Relaxed crystal structures

TiNi4Zn3 (Pmma), relaxed in r2SCAN:
{"group": "Pmma", "cell": {"a": 8.348, "b": 5.389, "c": 4.246}, "sites": [["Ti", "2a", 0, 0, 0], ["Ni", "4h", 0, 0.2544, 0.5], ["Ni", "4k", 0.25, 0.2566, 0.0872], ["Zn", "2b", 0, 0.5, 0], ["Zn", "2e", 0.25, 0, 0.5708], ["Zn", "2f", 0.25, 0.5, 0.5827]]}

MgTi3Ni4 (R-3m), relaxed in OFR2:
{"group": "R-3m", "cell": {"a": 4.218, "c": 20.773}, "sites": [["Mg", "3a", 0, 0, 0], ["Ti", "3b", 0, 0, 0.5], ["Ti", "6c", 0, 0, 0.2534], ["Ni", "6c", 0, 0, 0.1336], ["Ni", "6c", 0, 0, 0.3832]]}
